Relaxed structures: Fm-3m ScS(100) on Fm-3m NdS(100)

5 cells of ScS(100) on 4 of NdS(100), with [031] along [011]; the film is strained by −1.4% and −1.4% in the plane and +0.6% along its normal. The learned potential PET-MAD placed the film on the substrate, for up to three pairs of terminations. DFT then relaxed up to 6 Å on each side of the interface, with the rest of the substrate held and the rest of the film rigid, and the same atoms of each slab alone.

The interface (20 Nd, 45 S and 25 Sc atoms), relaxed in r2SCAN+rVV10:
90
Lattice="8.111 0 0 0 8.111 0 0 0 40.32" pbc="T T F"
S 2.029 2.035 7.325
S 6.084 2.035 7.325
S 2.029 6.091 7.325
S 6.084 6.091 7.325
Nd 0 0.007 7.584
Nd 4.055 0.007 7.584
Nd 0 4.062 7.584
Nd 4.055 4.062 7.584
S 0 0.006 10.413
S 4.055 0.006 10.413
Nd 2.029 2.033 10.395
Nd 6.085 2.033 10.395
S 0 4.062 10.413
S 4.055 4.062 10.413
Nd 2.029 6.089 10.395
Nd 6.085 6.089 10.395
Nd 0 0 13.352
Nd 4.056 0 13.352
S 2.028 2.028 13.352
S 6.083 2.028 13.352
Nd 0 4.056 13.352
Nd 4.056 4.056 13.352
S 2.028 6.083 13.352
S 6.083 6.083 13.352
Nd 2.03 2.015 16.219
Nd 6.095 2.029 16.219
S 0 4.054 16.198
S 4.056 4.054 16.229
Nd 2.016 6.08 16.219
Nd 6.081 6.094 16.22
S 0 8.11 16.152
S 4.056 8.11 16.198
Nd -0.001 8.11 18.865
Nd 0 4.055 18.962
Nd 4.055 8.109 18.963
S 2.046 2.012 19.139
S 6.098 2.045 19.142
Nd 4.056 4.053 19.059
S 2.014 6.062 19.141
S 6.063 6.096 19.144
S 4.065 4.05 22.082
S 5.672 0.771 22.21
S 0.787 2.444 22.211
S 7.346 5.656 22.208
S 2.461 7.33 22.209
Sc 3.22 1.644 22.415
Sc 6.472 3.204 22.413
Sc 1.659 4.896 22.413
Sc 4.912 6.457 22.412
Sc 0.011 8.106 22.538
Sc 5.669 0.799 24.843
Sc 0.815 2.447 24.844
Sc 4.066 4.05 24.775
Sc 7.317 5.652 24.843
Sc 2.464 7.301 24.843
S 3.248 1.626 24.933
S 6.49 3.232 24.932
S 1.642 4.868 24.932
S 4.884 6.474 24.931
S 0.011 8.105 24.981
S 5.688 0.806 27.522
Sc 3.255 1.617 27.522
S 0.822 2.428 27.522
Sc 6.499 3.239 27.522
S 4.066 4.051 27.522
Sc 1.633 4.862 27.522
S 7.31 5.673 27.522
Sc 4.877 6.484 27.522
S 2.444 7.295 27.522
Sc 0.011 8.106 27.522
S 3.253 1.612 30.069
S 6.498 3.234 30.069
S 1.631 4.856 30.069
S 4.876 6.478 30.069
S 0.009 8.101 30.069
Sc 5.689 0.801 30.161
Sc 0.822 2.423 30.161
Sc 4.066 4.045 30.161
Sc 7.311 5.667 30.161
Sc 2.444 7.29 30.161
Sc 3.256 1.612 32.536
Sc 6.5 3.235 32.536
Sc 1.633 4.857 32.536
Sc 4.878 6.479 32.536
Sc 0.011 8.101 32.536
S 5.688 0.801 32.866
S 0.822 2.423 32.866
S 4.066 4.045 32.866
S 7.31 5.667 32.866
S 2.444 7.29 32.866

The strained slab of Fm-3m ScS(100) alone (25 S and 25 Sc atoms), relaxed in r2SCAN+rVV10:
50
Lattice="8.111 0 0 0 8.111 0 0 0 24" pbc="T T F"
S 5.688 0.811 6.619
S 0.821 2.433 6.619
S 4.066 4.055 6.62
S 7.31 5.677 6.62
S 2.443 7.299 6.62
Sc 0.01 0 6.968
Sc 3.254 1.622 6.968
Sc 6.499 3.244 6.968
Sc 1.632 4.866 6.968
Sc 4.877 6.488 6.969
Sc 5.687 0.811 9.308
Sc 0.821 2.434 9.308
Sc 4.065 4.056 9.308
Sc 7.309 5.678 9.308
Sc 2.443 7.3 9.308
S 0.01 0 9.443
S 3.254 1.622 9.443
S 6.499 3.245 9.443
S 1.632 4.867 9.443
S 4.876 6.489 9.443
Sc 0.01 0.004 12.005
S 5.687 0.815 12.005
Sc 3.254 1.626 12.005
S 0.821 2.437 12.005
Sc 6.498 3.248 12.005
S 4.065 4.059 12.005
Sc 1.632 4.87 12.005
S 7.309 5.681 12.005
Sc 4.876 6.492 12.005
S 2.443 7.303 12.005
Sc 5.688 0.809 14.645
S 3.253 1.62 14.553
Sc 0.821 2.432 14.645
S 6.497 3.243 14.553
Sc 4.066 4.054 14.645
S 1.63 4.865 14.553
Sc 7.31 5.676 14.645
S 4.875 6.487 14.553
Sc 2.443 7.298 14.645
S 0.008 8.109 14.553
Sc 3.255 1.621 17.02
Sc 6.499 3.243 17.02
Sc 1.632 4.865 17.02
Sc 4.877 6.487 17.02
Sc 0.01 8.11 17.02
S 5.687 0.809 17.349
S 0.821 2.432 17.349
S 4.065 4.054 17.349
S 7.309 5.676 17.349
S 2.443 7.298 17.349
